Relaxed structures from a DFT study of the fcc Cu(111) / 2 atomic planes of hcp Ti(0001) / fcc Cu(111) junction

They can include metastable forms and reference structures, such as a clean host or a free molecule. Learned potentials proposed many of the starting structures, and made any amorphous part.

The stack (Cu38Ti6), relaxed in r2SCAN under constraints:
44
Lattice="5.0661 0 0 -2.533 4.3874 0 0 0 37" pbc="T T F"
Cu 0 1.462 6.5
Cu 2.533 1.462 6.5
Cu -1.267 3.656 6.5
Cu 1.267 3.656 6.5
Cu 1.267 0.731 8.562
Cu 3.8 0.731 8.562
Cu 0 2.925 8.562
Cu 2.533 2.925 8.562
Cu 0.004 0.001 10.627
Cu -1.26 2.193 10.61
Cu 1.265 2.194 10.609
Cu 0.003 4.383 10.609
Cu 2.539 1.457 12.639
Cu 0.006 1.482 12.7
Cu -1.241 3.644 12.687
Cu 1.256 3.644 12.685
Cu 1.274 0.719 14.692
Cu 3.796 0.719 14.693
Cu 2.536 2.908 14.663
Ti 0.002 2.911 15.789
Ti 2.533 1.591 16.919
Ti 2.537 4.233 16.914
Ti 0 1.588 18.566
Ti 0.004 4.231 18.562
Ti 2.535 2.911 19.691
Cu 1.273 0.715 20.787
Cu 3.796 0.715 20.788
Cu 0.001 2.914 20.817
Cu 1.28 2.177 22.796
Cu 3.777 2.178 22.794
Cu 2.529 4.339 22.781
Cu -0.003 4.365 22.842
Cu -0.002 1.433 24.853
Cu 2.532 1.438 24.872
Cu -1.271 3.628 24.871
Cu 1.27 3.628 24.871
Cu 1.267 0.703 26.919
Cu 3.8 0.703 26.919
Cu 0.001 2.896 26.919
Cu 2.534 2.896 26.919
Cu 1.267 2.165 28.981
Cu 3.8 2.165 28.981
Cu 0.001 4.359 28.981
Cu 2.534 4.359 28.981

The stack (Cu40Ti6), relaxed in r2SCAN under constraints:
46
Lattice="5.0661 0 0 -2.533 4.3874 0 0 0 37" pbc="T T F"
Cu 0 1.462 6.5
Cu 2.533 1.462 6.5
Cu -1.267 3.656 6.5
Cu 1.267 3.656 6.5
Cu 1.267 0.731 8.562
Cu 3.8 0.731 8.562
Cu 0 2.925 8.562
Cu 2.533 2.925 8.562
Cu 2.539 0 10.616
Cu -1.267 2.196 10.615
Cu 1.266 2.189 10.615
Cu -2.531 4.384 10.622
Cu -0.017 1.466 12.678
Cu 2.539 1.464 12.676
Cu 1.275 3.63 12.683
Cu -1.244 3.667 12.685
Cu 1.223 0.818 14.747
Cu 3.738 0.632 14.75
Cu -0.003 2.903 14.843
Cu 2.635 2.927 14.772
Ti -0.871 4.29 17.027
Ti 4.204 1.426 17.066
Ti 1.619 2.848 17.064
Ti 3.359 2.885 19.245
Ti 0.762 4.314 19.241
Ti 0.834 1.352 19.251
Cu 2.812 1.994 21.527
Cu 0.281 2.174 21.543
Cu -0.92 4.278 21.459
Cu 1.719 4.273 21.544
Cu 0.358 0.636 23.615
Cu 2.877 0.602 23.612
Cu -0.951 2.822 23.614
Cu 1.605 2.815 23.618
Cu 1.602 1.349 25.681
Cu 4.132 1.346 25.674
Cu 0.328 3.537 25.678
Cu 2.862 3.544 25.681
Cu 0.324 2.074 27.734
Cu 2.858 2.074 27.734
Cu -0.942 4.268 27.734
Cu 1.591 4.268 27.734
Cu 0.324 0.612 29.795
Cu 2.858 0.612 29.795
Cu -0.942 2.805 29.795
Cu 1.591 2.805 29.795

The stack (Cu40Ti6), relaxed in r2SCAN under constraints:
46
Lattice="5.0661 0 0 -2.533 4.3874 0 0 0 37" pbc="T T F"
Cu 0 1.462 6.5
Cu 2.533 1.462 6.5
Cu -1.267 3.656 6.5
Cu 1.267 3.656 6.5
Cu 1.267 0.731 8.562
Cu 3.8 0.731 8.562
Cu 0 2.925 8.562
Cu 2.533 2.925 8.562
Cu 2.536 0.002 10.621
Cu 5.065 0 10.616
Cu -1.258 2.198 10.613
Cu 1.272 2.191 10.615
Cu 0.007 1.464 12.676
Cu 2.566 1.474 12.676
Cu 1.268 3.636 12.684
Cu -1.274 3.671 12.681
Cu 1.328 0.825 14.734
Cu 3.856 0.636 14.766
Cu -0.109 2.913 14.767
Cu 2.533 2.926 14.834
Ti -1.705 4.378 17.023
Ti 3.371 1.529 17.058
Ti 0.896 2.952 17.061
Ti 2.498 0.023 19.23
Ti 0.027 1.452 19.236
Ti 2.565 2.988 19.269
Cu 0.851 0.063 21.458
Cu 3.49 0.074 21.528
Cu -0.47 2.357 21.524
Cu 2.047 2.168 21.56
Cu -0.398 0.816 23.607
Cu 2.122 0.776 23.617
Cu -1.704 2.999 23.612
Cu 0.847 2.998 23.617
Cu 0.848 1.53 25.678
Cu 3.378 1.526 25.672
Cu -0.426 3.718 25.679
Cu 2.108 3.725 25.677
Cu 0.838 0.063 27.731
Cu 3.371 0.063 27.731
Cu -0.428 2.257 27.731
Cu 2.105 2.257 27.731
Cu -0.428 0.794 29.793
Cu 2.105 0.794 29.793
Cu -1.695 2.988 29.793
Cu 0.838 2.988 29.793

The stack (Cu40Ti6), relaxed in r2SCAN under constraints:
46
Lattice="5.0661 0 0 -2.533 4.3874 0 0 0 37" pbc="T T F"
Cu 0 1.462 6.5
Cu 2.533 1.462 6.5
Cu -1.267 3.656 6.5
Cu 1.267 3.656 6.5
Cu 1.267 0.731 8.562
Cu 3.8 0.731 8.562
Cu 0 2.925 8.562
Cu 2.533 2.925 8.562
Cu 0.002 0.006 10.615
Cu -1.262 2.195 10.622
Cu 1.275 2.198 10.615
Cu 0.002 4.387 10.616
Cu 2.546 1.447 12.683
Cu 0.028 1.482 12.681
Cu -1.28 3.669 12.681
Cu 1.275 3.663 12.676
Cu 1.274 0.733 14.843
Cu 3.912 0.735 14.753
Cu 2.48 2.84 14.759
Cu -0.047 3.019 14.753
Ti 2.935 0.743 17.049
Ti 0.455 2.18 17.05
Ti -2.081 3.697 17.053
Ti -0.379 0.744 19.239
Ti 2.107 2.176 19.242
Ti -0.421 3.7 19.242
Cu 1.248 0.741 21.448
Cu 3.674 0.731 21.528
Cu 0.028 2.839 21.54
Cu 2.563 3.026 21.541
Cu -0.024 1.445 23.61
Cu 2.499 1.483 23.608
Cu -1.264 3.672 23.611
Cu 1.248 3.663 23.615
Cu 2.511 0.007 25.676
Cu 5.043 0 25.676
Cu 1.238 2.197 25.675
Cu 3.774 2.199 25.669
Cu 1.236 0.732 27.729
Cu 3.769 0.732 27.729
Cu -0.03 2.926 27.729
Cu 2.503 2.926 27.729
Cu -0.03 1.463 29.791
Cu 2.503 1.463 29.791
Cu -1.297 3.657 29.791
Cu 1.236 3.657 29.791

The stack (Cu38Ti6), relaxed in r2SCAN under constraints:
44
Lattice="5.0661 0 0 -2.533 4.3874 0 0 0 37" pbc="T T F"
Cu 0 1.462 6.5
Cu 2.533 1.462 6.5
Cu -1.267 3.656 6.5
Cu 1.267 3.656 6.5
Cu 1.267 0.731 8.562
Cu 3.8 0.731 8.562
Cu 0 2.925 8.562
Cu 2.533 2.925 8.562
Cu 0.004 0.004 10.608
Cu 2.543 0.006 10.613
Cu -1.261 2.193 10.613
Cu 1.273 2.196 10.611
Cu -1.253 3.66 12.644
Cu 0.025 1.476 12.683
Cu 2.525 1.478 12.7
Cu 1.277 3.642 12.686
Cu 0.024 0.003 14.669
Cu 2.551 0.002 14.697
Cu -1.243 2.203 14.698
Ti 1.289 2.198 15.792
Ti 3.942 0.665 16.915
Ti -1.368 3.733 16.92
Ti 2.432 1.539 18.566
Ti 0.143 2.856 18.561
Ti 0.019 0.004 19.69
Cu -1.243 2.201 20.786
Cu 1.283 2.2 20.814
Cu 0.018 4.386 20.785
Cu 1.278 0.723 22.792
Cu 3.847 0.723 22.779
Cu 0.026 2.928 22.839
Cu 2.562 2.949 22.79
Cu 2.561 1.461 24.849
Cu 0.024 1.456 24.867
Cu -1.244 3.656 24.867
Cu 1.294 3.657 24.867
Cu -1.244 2.188 26.914
Cu 1.289 2.188 26.914
Cu -2.511 4.382 26.914
Cu 0.022 4.382 26.914
Cu 1.289 0.726 28.976
Cu 3.822 0.726 28.976
Cu 0.022 2.92 28.976
Cu 2.555 2.92 28.976

The stack (Cu40Ti6), relaxed in r2SCAN under constraints:
46
Lattice="5.0661 0 0 -2.533 4.3874 0 0 0 37" pbc="T T F"
Cu 0 1.462 6.5
Cu 2.533 1.462 6.5
Cu -1.267 3.656 6.5
Cu 1.267 3.656 6.5
Cu 1.267 0.731 8.562
Cu 3.8 0.731 8.562
Cu 0 2.925 8.562
Cu 2.533 2.925 8.562
Cu 0.006 0.003 10.612
Cu -1.259 2.192 10.617
Cu 1.276 2.197 10.616
Cu 0.001 4.387 10.616
Cu 0.032 1.459 12.684
Cu 2.547 1.462 12.68
Cu -1.274 3.643 12.687
Cu 1.272 3.681 12.679
Cu 1.347 2.289 14.747
Cu 0.01 0.004 14.841
Cu -1.198 2.101 14.775
Cu -0.096 4.385 14.768
Ti 0.821 1.448 17.03
Ti 3.418 0.023 17.066
Ti -1.711 2.98 17.065
Ti 2.489 1.477 19.24
Ti 0.018 2.905 19.242
Ti 0.018 0.055 19.275
Cu 0.857 1.488 21.466
Cu 3.499 1.492 21.534
Cu -0.461 3.781 21.538
Cu 2.062 3.588 21.563
Cu 0.837 0.032 23.621
Cu 3.39 0.029 23.625
Cu -0.391 2.235 23.616
Cu 2.13 2.195 23.624
Cu 2.116 0.747 25.687
Cu -0.416 0.755 25.686
Cu -1.68 2.944 25.68
Cu 0.857 2.947 25.686
Cu 0.847 1.478 27.74
Cu 3.38 1.478 27.74
Cu -0.419 3.672 27.74
Cu 2.114 3.672 27.74
Cu 0.847 0.016 29.801
Cu 3.38 0.016 29.801
Cu -0.419 2.209 29.801
Cu 2.114 2.209 29.801

The stack (Cu39Ti6), relaxed in r2SCAN under constraints:
45
Lattice="5.0661 0 0 -2.533 4.3874 0 0 0 37" pbc="T T F"
Cu 0 1.462 6.5
Cu 2.533 1.462 6.5
Cu -1.267 3.656 6.5
Cu 1.267 3.656 6.5
Cu 1.267 0.731 8.562
Cu 3.8 0.731 8.562
Cu 0 2.925 8.562
Cu 2.533 2.925 8.562
Cu -0.002 0.002 10.613
Cu 2.535 0.003 10.618
Cu -1.26 2.199 10.612
Cu 1.271 2.192 10.612
Cu 0.008 1.466 12.675
Cu 2.562 1.474 12.675
Cu 1.266 3.639 12.673
Cu -1.275 3.677 12.675
Cu 3.856 0.645 14.751
Cu 1.325 0.826 14.755
Cu -0.103 2.923 14.755
Cu 2.534 2.933 14.801
Ti 3.326 1.575 17.034
Ti 0.964 2.922 17.041
Ti -1.756 4.295 17.04
Ti 2.535 0.009 19.119
Ti -0.004 1.468 19.126
Ti 2.535 2.928 19.711
Cu 3.807 0.725 21.281
Cu 1.275 0.756 21.28
Cu -0.019 2.935 21.28
Cu 0.004 1.476 23.331
Cu 2.543 1.492 23.289
Cu -1.275 3.669 23.293
Cu 1.282 3.659 23.29
Cu 0.001 0.008 25.364
Cu 2.535 0.014 25.355
Cu -1.268 2.21 25.364
Cu 1.273 2.209 25.363
Cu 1.267 0.744 27.412
Cu 3.8 0.744 27.412
Cu 0 2.938 27.412
Cu 2.533 2.938 27.412
Cu 0 1.475 29.474
Cu 2.533 1.475 29.474
Cu -1.266 3.669 29.474
Cu 1.267 3.669 29.474

One of the parted halves (Cu20Ti6), relaxed in r2SCAN with the first 8 atoms held:
26
Lattice="5.0661 0 0 -2.533 4.3874 0 0 0 37" pbc="T T F"
Cu 0 1.462 6.5
Cu 2.533 1.462 6.5
Cu -1.267 3.656 6.5
Cu 1.267 3.656 6.5
Cu 1.267 0.731 8.562
Cu 3.8 0.731 8.562
Cu 0 2.925 8.562
Cu 2.533 2.925 8.562
Cu -0.001 0.003 10.614
Cu 2.536 0.005 10.62
Cu -1.258 2.201 10.613
Cu 1.272 2.194 10.613
Cu 0.01 1.469 12.674
Cu 2.564 1.479 12.678
Cu 1.269 3.64 12.678
Cu -1.275 3.679 12.679
Cu 3.859 0.647 14.75
Cu 1.328 0.835 14.751
Cu -0.105 2.925 14.754
Cu 2.537 2.937 14.832
Ti 3.362 1.527 17.041
Ti 0.908 2.941 17.045
Ti -1.708 4.358 17.045
Ti 2.543 0.018 19.154
Ti 0.009 1.479 19.158
Ti 2.544 2.94 19.252

One of the parted halves (Cu20Ti6, net moment 2.9 μB), relaxed in r2SCAN with the first 8 atoms held:
26
Lattice="5.0661 0 0 -2.533 4.3874 0 0 0 37" pbc="T T F"
Cu 0 1.462 6.5
Cu 2.533 1.462 6.5
Cu -1.267 3.656 6.5
Cu 1.267 3.656 6.5
Cu 1.267 0.731 8.562
Cu 3.8 0.731 8.562
Cu 0 2.925 8.562
Cu 2.533 2.925 8.562
Cu 2.535 0.004 10.62
Cu 5.064 0.002 10.614
Cu -1.26 2.199 10.614
Cu 1.271 2.192 10.614
Cu 0.007 1.466 12.675
Cu 2.56 1.476 12.68
Cu 1.266 3.639 12.679
Cu -1.277 3.676 12.68
Cu 3.855 0.644 14.754
Cu 1.324 0.826 14.755
Cu -0.108 2.92 14.752
Cu 2.53 2.933 14.832
Ti 3.346 1.514 17.049
Ti 0.879 2.937 17.053
Ti -1.725 4.362 17.053
Ti 2.522 0.014 19.202
Ti -0.014 1.475 19.205
Ti 2.521 2.936 19.267

One of the parted halves (Cu20), relaxed in r2SCAN with the first 8 atoms held:
20
Lattice="5.0661 0 0 -2.533 4.3874 0 0 0 37" pbc="T T F"
Cu 0.838 0.063 27.731
Cu 3.371 0.063 27.731
Cu -0.428 2.257 27.731
Cu 2.105 2.257 27.731
Cu -0.428 0.794 29.793
Cu 2.105 0.794 29.793
Cu -1.695 2.988 29.793
Cu 0.838 2.988 29.793
Cu 0.841 0.065 21.574
Cu 3.375 0.065 21.574
Cu -0.425 2.259 21.575
Cu 2.108 2.258 21.574
Cu -0.42 0.799 23.617
Cu 2.112 0.799 23.617
Cu -1.686 2.992 23.617
Cu 0.847 2.993 23.617
Cu 0.842 1.528 25.674
Cu 3.375 1.527 25.674
Cu -0.424 3.721 25.674
Cu 2.109 3.722 25.674
